Relaxed structures from a DFT study of these cases:
- C in place of one Ti atom in the top plane of the Si/Ti-terminated C54-TiSi2(131) surface; axes a < b < c
- C in place of one Ti atom 0.6 Å below the Si/Ti-terminated C54-TiSi2(131) surface; axes a < b < c
- C in place of one Ti atom 2.8 Å below the Si/Ti-terminated C54-TiSi2(131) surface; axes a < b < c
- C in place of one Ti atom 4.6 Å below the Si/Ti-terminated C54-TiSi2(131) surface; axes a < b < c

They can include metastable forms, forms that only their symmetry keeps from distorting, and reference structures, such as a clean host or a free molecule. Many lattices were held, and may come from another functional. Learned potentials proposed many of the starting structures, and made any amorphous part.

A slab (1 C, 40 Si and 19 Ti atoms), relaxed in rev-vdW-DF2 with the first 18 atoms held:
60
Lattice="8.3057 0 0 -4.139 8.8658 0 0 0 23.3" pbc="T T F"
Si -1.577 3.965 5.5
Si 1.216 3.954 5.54
Ti 3.972 3.96 5.52
Ti -2.25 8.393 5.52
Si 0.507 8.398 5.5
Si 3.299 8.387 5.54
Si 0.493 1.588 6.075
Si 3.285 1.577 6.115
Ti 6.042 1.582 6.095
Ti -0.18 6.015 6.095
Si 2.576 6.021 6.075
Si 5.368 6.01 6.115
Ti -0.194 3.316 7.821
Si 2.562 3.321 7.801
Si 5.355 3.31 7.841
Si -0.868 7.743 7.841
Ti 1.889 7.749 7.821
Si 4.646 7.754 7.801
Si 4.606 0.952 8.332
Si -1.612 5.39 8.322
Ti 1.856 0.939 8.373
Si 7.425 0.925 8.392
Si 1.198 5.366 8.383
Ti 3.953 5.372 8.372
Si 1.163 2.659 10.125
Ti 3.958 2.679 10.103
Si 6.718 2.656 10.088
Ti -2.268 7.111 10.109
Si 0.472 7.113 10.067
Si 3.278 7.087 10.147
Si 2.549 4.715 10.644
Si 0.446 0.293 10.691
Si 3.252 0.306 10.707
Ti -0.212 4.737 10.678
Si 5.362 4.729 10.699
Ti 6.021 0.272 10.754
Si 2.532 2.061 12.372
Si 5.368 2.053 12.446
Ti 1.875 6.448 12.383
Si 4.638 6.482 12.393
Ti -0.212 1.989 12.473
Si -0.831 6.463 12.486
Si -1.597 4.126 12.95
Ti 3.976 4.077 12.934
Si 0.324 8.625 12.874
Si 1.207 4.074 13.005
Ti -2.355 8.575 12.971
Si 3.151 8.415 13.421
C 2.24 6.986 14.481
Si 6.575 1.605 14.648
Ti 3.928 1.56 14.672
Ti -2.109 5.904 14.706
Si 1.154 1.49 14.761
Si 3.628 5.809 14.84
Si 0.597 6.106 14.768
Ti -0.197 3.599 15.222
Si 2.542 3.671 15.209
Si -0.806 8.092 15.261
Si 5.294 3.638 15.356
Si -3.229 8.038 15.484

A slab (1 C, 40 Si and 19 Ti atoms), relaxed in rev-vdW-DF2 with the first 18 atoms held:
60
Lattice="8.3057 0 0 -4.139 8.8658 0 0 0 23.3" pbc="T T F"
Si -1.577 3.965 5.5
Si 1.216 3.954 5.54
Ti 3.972 3.96 5.52
Ti -2.25 8.393 5.52
Si 0.507 8.398 5.5
Si 3.299 8.387 5.54
Si 0.493 1.588 6.075
Si 3.285 1.577 6.115
Ti 6.042 1.582 6.095
Ti -0.18 6.015 6.095
Si 2.576 6.021 6.075
Si 5.368 6.01 6.115
Ti -0.194 3.316 7.821
Si 2.562 3.321 7.801
Si 5.355 3.31 7.841
Si -0.868 7.743 7.841
Ti 1.889 7.749 7.821
Si 4.646 7.754 7.801
Si 4.608 0.958 8.321
Si -1.612 5.386 8.331
Ti 1.866 0.947 8.351
Si 7.419 0.935 8.368
Si 1.201 5.361 8.388
Ti 3.95 5.368 8.378
Si 1.191 2.683 10.119
Ti 3.944 2.685 10.1
Si 6.703 2.661 10.091
Ti -2.267 7.086 10.115
Si 0.489 7.087 10.096
Si 3.268 7.101 10.122
Si 0.501 0.335 10.577
Si 3.285 0.295 10.686
Ti 6.005 0.294 10.703
Ti -0.222 4.717 10.707
Si 5.336 4.715 10.699
Si 2.557 4.754 10.719
Ti -0.227 2 12.42
Si 2.533 2.069 12.368
Si 4.707 6.396 12.429
Si 5.347 2.032 12.484
Si -0.86 6.403 12.511
Ti 1.848 6.487 12.469
Si 3.448 8.429 12.755
Ti -2.256 8.52 12.833
Si 0.346 8.552 12.896
Si -1.643 4.05 12.991
Si 1.178 4.041 13.084
Ti 3.875 4.117 13.135
C 2.864 7.965 14.543
Si 6.537 0.981 14.631
Si 1.22 1.293 14.652
Ti 3.887 1.473 14.692
Ti -2.258 5.827 14.734
Si 0.35 5.723 14.765
Si 2.8 6.07 14.875
Si -3.568 7.934 15.122
Ti -0.375 3.25 15.187
Si -0.924 7.977 15.167
Si 2.294 3.406 15.327
Si 5.251 3.539 15.317

A slab (1 C, 40 Si and 19 Ti atoms), relaxed in rev-vdW-DF2 with the first 18 atoms held:
60
Lattice="8.3057 0 0 -4.139 8.8658 0 0 0 23.3" pbc="T T F"
Si -1.577 3.965 5.5
Si 1.216 3.954 5.54
Ti 3.972 3.96 5.52
Ti -2.25 8.393 5.52
Si 0.507 8.398 5.5
Si 3.299 8.387 5.54
Si 0.493 1.588 6.075
Si 3.285 1.577 6.115
Ti 6.042 1.582 6.095
Ti -0.18 6.015 6.095
Si 2.576 6.021 6.075
Si 5.368 6.01 6.115
Ti -0.194 3.316 7.821
Si 2.562 3.321 7.801
Si 5.355 3.31 7.841
Si -0.868 7.743 7.841
Ti 1.889 7.749 7.821
Si 4.646 7.754 7.801
Si 4.61 0.954 8.327
Si -1.608 5.391 8.324
Ti 1.867 0.94 8.358
Si 7.424 0.933 8.381
Si 1.196 5.367 8.383
Ti 3.948 5.375 8.371
Si 1.172 2.656 10.125
Ti 3.944 2.676 10.1
Si 6.703 2.673 10.074
Ti -2.276 7.103 10.109
Si 0.485 7.104 10.091
Si 3.272 7.087 10.155
Si 0.466 0.281 10.675
Si 3.273 0.291 10.7
Ti 6.015 0.297 10.681
Ti -0.211 4.731 10.694
Si 2.543 4.728 10.674
Si 5.328 4.734 10.698
Ti -0.226 2.004 12.401
Si 2.556 2.029 12.368
Si 5.362 2.031 12.433
Ti 1.845 6.438 12.426
Si -0.854 6.467 12.441
Si 4.612 6.483 12.422
Si -1.614 4.084 12.947
Si 0.45 8.548 12.901
Si 1.18 4.032 13.034
Ti 3.924 4.092 13.012
Ti -2.267 8.531 12.988
Si 3.262 8.497 13.007
Si 6.603 1.406 14.598
Si 1.072 1.398 14.676
Ti 3.926 1.439 14.677
Si 0.447 5.845 14.693
Ti -2.34 5.858 14.692
Si 3.03 5.827 14.791
Ti -0.27 3.449 15.228
Si 2.48 3.478 15.223
Si 5.346 3.484 15.227
Si -0.724 7.908 15.281
C 4.357 6.637 15.681
Si -3.008 8.155 15.816

A slab (1 C, 40 Si and 19 Ti atoms), relaxed in rev-vdW-DF2 with the first 18 atoms held:
60
Lattice="8.3057 0 0 -4.139 8.8658 0 0 0 23.3" pbc="T T F"
Si -1.577 3.965 5.5
Si 1.216 3.954 5.54
Ti 3.972 3.96 5.52
Ti -2.25 8.393 5.52
Si 0.507 8.398 5.5
Si 3.299 8.387 5.54
Si 0.493 1.588 6.075
Si 3.285 1.577 6.115
Ti 6.042 1.582 6.095
Ti -0.18 6.015 6.095
Si 2.576 6.021 6.075
Si 5.368 6.01 6.115
Ti -0.194 3.316 7.821
Si 2.562 3.321 7.801
Si 5.355 3.31 7.841
Si -0.868 7.743 7.841
Ti 1.889 7.749 7.821
Si 4.646 7.754 7.801
Si 4.609 0.957 8.313
Si -1.612 5.398 8.329
Ti 1.865 0.942 8.358
Si 7.428 0.93 8.376
Si 1.198 5.367 8.379
Ti 3.947 5.37 8.373
Si 1.197 2.66 10.131
Ti 3.964 2.675 10.103
Si 6.714 2.66 10.079
Ti -2.275 7.095 10.14
Si 0.476 7.104 10.083
Si 3.24 7.091 10.117
Si 0.443 0.289 10.626
Si 3.258 0.306 10.662
Ti 6.012 0.292 10.675
Ti -0.209 4.723 10.696
Si 2.558 4.737 10.683
Si 5.345 4.719 10.729
Ti -0.18 1.969 12.403
Si 2.584 2.086 12.374
Si -0.855 6.495 12.397
Ti 1.815 6.481 12.424
Si 4.584 6.485 12.382
Si 5.384 2.012 12.474
Si -1.541 4 12.864
Ti -2.294 8.59 12.886
Si 0.428 8.563 12.949
Ti 3.945 4.132 13.027
Si 1.22 4.043 13.1
Si 3.296 8.468 13.117
C 4.747 5.752 14.298
Si 1.272 1.445 14.629
Si 6.659 1.358 14.613
Si 0.109 5.892 14.584
Ti 4.014 1.509 14.685
Si 2.839 5.703 14.757
Si 5.751 4.321 14.996
Si -3.495 7.506 15.129
Ti -0.238 3.384 15.232
Ti 1.704 7.855 15.197
Si -1.1 8.063 15.251
Si 2.467 3.414 15.452

A slab (1 C, 40 Si and 19 Ti atoms), relaxed in rev-vdW-DF2 with the first 18 atoms held:
60
Lattice="8.3057 0 0 -4.139 8.8658 0 0 0 23.3" pbc="T T F"
Si -1.577 3.965 5.5
Si 1.216 3.954 5.54
Ti 3.972 3.96 5.52
Ti -2.25 8.393 5.52
Si 0.507 8.398 5.5
Si 3.299 8.387 5.54
Si 0.493 1.588 6.075
Si 3.285 1.577 6.115
Ti 6.042 1.582 6.095
Ti -0.18 6.015 6.095
Si 2.576 6.021 6.075
Si 5.368 6.01 6.115
Ti -0.194 3.316 7.821
Si 2.562 3.321 7.801
Si 5.355 3.31 7.841
Si -0.868 7.743 7.841
Ti 1.889 7.749 7.821
Si 4.646 7.754 7.801
Si 4.612 0.958 8.322
Si -1.611 5.394 8.32
Ti 1.864 0.94 8.362
Si 7.424 0.928 8.379
Si 1.197 5.365 8.376
Ti 3.95 5.371 8.373
Si 1.191 2.657 10.128
Ti 3.955 2.678 10.109
Si 6.696 2.658 10.083
Ti -2.274 7.111 10.11
Si 0.492 7.11 10.07
Si 3.245 7.1 10.111
Si 0.455 0.298 10.659
Si 3.257 0.31 10.672
Ti 6.025 0.292 10.719
Ti -0.221 4.722 10.692
Si 2.557 4.734 10.666
Si 5.345 4.727 10.722
Si -0.813 6.522 12.321
Si 4.531 6.544 12.282
Ti -0.212 1.996 12.415
Si 2.565 2.051 12.383
Ti 1.875 6.475 12.422
Si 5.328 1.994 12.478
Si -1.592 4.036 12.828
Ti -2.272 8.523 12.942
Si 1.21 4.047 12.97
Si 0.463 8.525 12.963
Ti 4.014 4.109 13.106
Si 3.277 8.494 13.162
C 6.042 4.529 14.521
Si 1.107 1.411 14.644
Si 0.452 5.817 14.593
Si -2.742 6.341 14.563
Ti 3.78 1.311 14.678
Si 6.654 1.313 14.845
Si 3.137 5.97 14.81
Ti -0.318 3.458 15.14
Si 2.442 3.532 15.161
Si -1.025 7.822 15.335
Ti 1.593 7.875 15.266
Si 5.273 3.18 15.547

A slab (1 C, 40 Si and 19 Ti atoms), relaxed in rev-vdW-DF2 with the first 18 atoms held:
60
Lattice="8.3057 0 0 -4.139 8.8658 0 0 0 23.3" pbc="T T F"
Si -1.577 3.965 5.5
Si 1.216 3.954 5.54
Ti 3.972 3.96 5.52
Ti -2.25 8.393 5.52
Si 0.507 8.398 5.5
Si 3.299 8.387 5.54
Si 0.493 1.588 6.075
Si 3.285 1.577 6.115
Ti 6.042 1.582 6.095
Ti -0.18 6.015 6.095
Si 2.576 6.021 6.075
Si 5.368 6.01 6.115
Ti -0.194 3.316 7.821
Si 2.562 3.321 7.801
Si 5.355 3.31 7.841
Si -0.868 7.743 7.841
Ti 1.889 7.749 7.821
Si 4.646 7.754 7.801
Si 4.604 0.945 8.321
Si -1.623 5.399 8.301
Ti 1.859 0.944 8.36
Si 7.421 0.929 8.379
Si 1.209 5.363 8.377
Ti 3.945 5.38 8.383
Ti 3.957 2.65 10.115
Si 6.736 2.641 10.108
Ti -2.246 7.087 10.141
Si 0.503 7.09 10.087
Si 3.291 7.12 10.143
Si 1.221 2.663 10.165
Ti -0.246 4.703 10.605
Si 2.557 4.757 10.64
Si 0.475 0.314 10.667
Si 3.297 0.256 10.663
Ti 6.012 0.294 10.667
Si 5.355 4.692 10.692
Si 2.594 1.959 12.31
Si 4.593 6.467 12.333
Si 5.376 2 12.451
Ti -0.127 2.065 12.492
Si -0.949 6.364 12.524
Si 1.298 4.871 12.654
Si 0.603 8.337 12.883
Si -1.625 4.043 12.981
Ti 3.959 4.069 12.977
Ti -2.316 8.486 12.976
Si 3.2 8.47 12.976
C 0.825 6.457 13.55
Si 2.028 3.433 14.465
Si 3.346 5.969 14.538
Ti 3.872 1.323 14.599
Si 6.535 1.339 14.691
Ti -2.36 5.759 14.682
Si 1.028 1.231 14.81
Ti 1.732 7.793 15.118
Ti -0.387 3.349 15.242
Si 5.285 3.406 15.26
Si 0.196 5.847 15.293
Si 4.62 7.834 15.413
Si -1.121 7.937 15.385

A slab (1 C, 40 Si and 19 Ti atoms), relaxed in rev-vdW-DF2 with the first 18 atoms held:
60
Lattice="8.3057 0 0 -4.139 8.8658 0 0 0 23.3" pbc="T T F"
Si -1.577 3.965 5.5
Si 1.216 3.954 5.54
Ti 3.972 3.96 5.52
Ti -2.25 8.393 5.52
Si 0.507 8.398 5.5
Si 3.299 8.387 5.54
Si 0.493 1.588 6.075
Si 3.285 1.577 6.115
Ti 6.042 1.582 6.095
Ti -0.18 6.015 6.095
Si 2.576 6.021 6.075
Si 5.368 6.01 6.115
Ti -0.194 3.316 7.821
Si 2.562 3.321 7.801
Si 5.355 3.31 7.841
Si -0.868 7.743 7.841
Ti 1.889 7.749 7.821
Si 4.646 7.754 7.801
Si 4.586 0.972 8.327
Si -1.604 5.381 8.297
Ti 1.856 0.935 8.357
Si 7.419 0.936 8.382
Si 1.22 5.356 8.405
Ti 3.947 5.375 8.356
Si 1.146 2.604 10.144
Ti 3.901 2.717 10.13
Si 6.706 2.66 10.105
Ti -2.225 7.11 10.068
Si 0.452 7.12 10.054
Si 3.344 7.115 10.123
Ti -0.227 4.704 10.65
Si 5.373 4.719 10.585
Si 0.457 0.249 10.735
Si 3.252 0.317 10.696
Ti 5.975 0.351 10.659
Si 2.385 4.829 10.842
C 3.079 6.274 11.94
Si 4.939 6.39 12.285
Si 2.469 2.072 12.388
Ti -0.292 1.938 12.458
Si 5.283 2.05 12.476
Si -0.71 6.398 12.481
Si 2.641 7.859 12.813
Si -1.669 4.084 12.926
Si 1.088 4.092 12.949
Ti 3.871 4.194 12.938
Ti -2.199 8.504 12.997
Si 0.413 8.558 12.956
Ti -2.332 5.854 14.628
Si 1.151 1.4 14.691
Ti 3.846 1.423 14.679
Si 4.24 8.023 14.71
Si 6.519 1.457 14.757
Si 0.37 5.845 14.799
Si 2.374 3.588 15.117
Si 3.397 5.756 15.099
Ti -0.311 3.455 15.191
Si 5.193 3.558 15.259
Si -0.865 7.913 15.289
Ti 1.777 7.906 15.292

A slab (1 C, 40 Si and 19 Ti atoms), relaxed in rev-vdW-DF2 with the first 18 atoms held:
60
Lattice="8.3057 0 0 -4.139 8.8658 0 0 0 23.3" pbc="T T F"
Si -1.577 3.965 5.5
Si 1.216 3.954 5.54
Ti 3.972 3.96 5.52
Ti -2.25 8.393 5.52
Si 0.507 8.398 5.5
Si 3.299 8.387 5.54
Si 0.493 1.588 6.075
Si 3.285 1.577 6.115
Ti 6.042 1.582 6.095
Ti -0.18 6.015 6.095
Si 2.576 6.021 6.075
Si 5.368 6.01 6.115
Ti -0.194 3.316 7.821
Si 2.562 3.321 7.801
Si 5.355 3.31 7.841
Si -0.868 7.743 7.841
Ti 1.889 7.749 7.821
Si 4.646 7.754 7.801
Si 4.607 0.949 8.312
Si -1.607 5.389 8.332
Ti 1.862 0.925 8.351
Si 7.411 0.939 8.387
Si 1.181 5.38 8.395
Ti 3.951 5.393 8.389
Si 1.169 2.579 10.129
Ti 3.984 2.62 10.116
Si 6.723 2.701 10.089
Ti -2.29 7.103 10.11
Si 0.46 7.145 10.086
Si 3.253 7.135 10.143
Si 2.579 4.624 10.37
Si 0.439 0.281 10.705
Si 3.233 0.28 10.705
Ti 5.99 0.334 10.737
Si 5.335 4.736 10.712
Ti -0.111 4.747 10.798
C 1.842 4.862 11.979
Ti -0.261 2.04 12.436
Si 2.481 2.027 12.351
Si 4.621 6.53 12.437
Si 5.315 2.109 12.476
Si -0.903 6.521 12.527
Ti 1.797 6.644 12.679
Ti 3.793 4.171 12.926
Si -1.646 4.147 13.008
Ti -2.338 8.569 12.988
Si 0.301 8.68 12.955
Si 3.334 8.594 13.18
Si 1.124 3.912 13.341
Si 6.52 1.529 14.624
Ti 3.835 1.539 14.707
Ti -2.285 5.894 14.727
Si 1.099 1.468 14.789
Si 3.332 5.945 14.788
Si 0.309 5.96 14.785
Ti -0.356 3.538 15.328
Si 5.121 3.645 15.289
Si -1.001 8.062 15.335
Si 2.482 3.68 15.421
Si -3.511 8.008 15.367

A slab (1 C, 40 Si and 19 Ti atoms), relaxed in rev-vdW-DF2 with the first 18 atoms held:
60
Lattice="8.3057 0 0 -4.139 8.8658 0 0 0 23.3" pbc="T T F"
Si -1.577 3.965 5.5
Si 1.216 3.954 5.54
Ti 3.972 3.96 5.52
Ti -2.25 8.393 5.52
Si 0.507 8.398 5.5
Si 3.299 8.387 5.54
Si 0.493 1.588 6.075
Si 3.285 1.577 6.115
Ti 6.042 1.582 6.095
Ti -0.18 6.015 6.095
Si 2.576 6.021 6.075
Si 5.368 6.01 6.115
Ti -0.194 3.316 7.821
Si 2.562 3.321 7.801
Si 5.355 3.31 7.841
Si -0.868 7.743 7.841
Ti 1.889 7.749 7.821
Si 4.646 7.754 7.801
Si 7.449 0.929 8.346
Si 4.595 0.983 8.266
Si -1.608 5.411 8.336
Ti 1.895 0.932 8.433
Si 1.218 5.35 8.372
Ti 3.948 5.374 8.374
Si 6.718 2.719 10.045
Ti 3.902 2.725 10.084
Ti -2.316 7.143 10.099
Si 3.208 7.171 10.104
Si 0.69 7.337 10.128
Si 1.155 2.713 10.17
Si 0.391 0.327 10.701
Ti -0.216 4.834 10.673
Si 2.526 4.801 10.656
Si 5.318 4.75 10.695
Si 3.118 0.328 10.829
C 0.839 8.739 11.455
Si 5.556 1.628 11.814
Si 4.534 6.488 12.339
Ti 1.784 6.546 12.433
Si 2.512 2.032 12.468
Ti -0.217 2.083 12.486
Si -1.035 6.437 12.455
Si -1.686 4.138 12.91
Ti 3.922 4.062 12.941
Si 1.14 4.154 13.034
Ti -2.405 8.536 13.08
Si 0.157 8.368 13.183
Si 3.334 8.482 13.231
Si 6.234 1.545 14.232
Ti -2.391 5.822 14.686
Si 3.21 5.836 14.686
Si 1.078 1.404 14.827
Ti 3.754 1.361 14.797
Si 0.271 5.88 14.806
Ti -0.439 3.432 15.144
Si 2.419 3.53 15.207
Ti 1.737 7.941 15.187
Si 5.113 3.496 15.315
Si 4.438 7.923 15.371
Si -1.134 7.903 15.482

A slab (1 C, 40 Si and 19 Ti atoms), relaxed in rev-vdW-DF2 with the first 18 atoms held:
60
Lattice="8.3057 0 0 -4.139 8.8658 0 0 0 23.3" pbc="T T F"
Si -1.577 3.965 5.5
Si 1.216 3.954 5.54
Ti 3.972 3.96 5.52
Ti -2.25 8.393 5.52
Si 0.507 8.398 5.5
Si 3.299 8.387 5.54
Si 0.493 1.588 6.075
Si 3.285 1.577 6.115
Ti 6.042 1.582 6.095
Ti -0.18 6.015 6.095
Si 2.576 6.021 6.075
Si 5.368 6.01 6.115
Ti -0.194 3.316 7.821
Si 2.562 3.321 7.801
Si 5.355 3.31 7.841
Si -0.868 7.743 7.841
Ti 1.889 7.749 7.821
Si 4.646 7.754 7.801
Ti 1.896 0.945 8.323
Si 4.567 0.97 8.278
Si -1.625 5.371 8.331
Si 7.536 0.915 8.352
Si 1.187 5.363 8.396
Ti 3.913 5.4 8.421
Si 1.186 2.724 10.058
Ti 3.897 2.715 10.083
Ti -2.239 7.126 10.097
Si 0.49 7.08 10.122
Si 6.5 2.397 10.223
C 7.188 0.574 10.294
Si 2.855 7.522 10.318
Si 0.741 0.417 10.619
Si 3.38 0.302 10.691
Ti -0.309 4.669 10.659
Si 2.479 4.757 10.67
Si 5.283 4.767 10.685
Si 4.519 6.501 12.24
Ti -0.293 1.982 12.383
Si 2.485 2.041 12.359
Si 5.224 2.001 12.354
Si -0.958 6.393 12.447
Ti 1.815 6.394 12.517
Si -1.757 4.059 12.915
Ti 3.838 4.127 12.938
Ti -2.365 8.523 12.938
Si 1.088 4.02 13.025
Si 0.358 8.447 12.954
Si 3.312 8.439 13.222
Si 6.47 1.434 14.524
Ti 3.862 1.386 14.58
Si 1.14 1.389 14.727
Ti -2.341 5.813 14.661
Si 0.289 5.821 14.716
Si 3.28 5.817 14.749
Ti -0.38 3.412 15.203
Si 2.446 3.48 15.231
Si 5.145 3.507 15.238
Si -1.009 7.945 15.215
Ti 1.75 7.857 15.206
Si 4.551 7.921 15.318
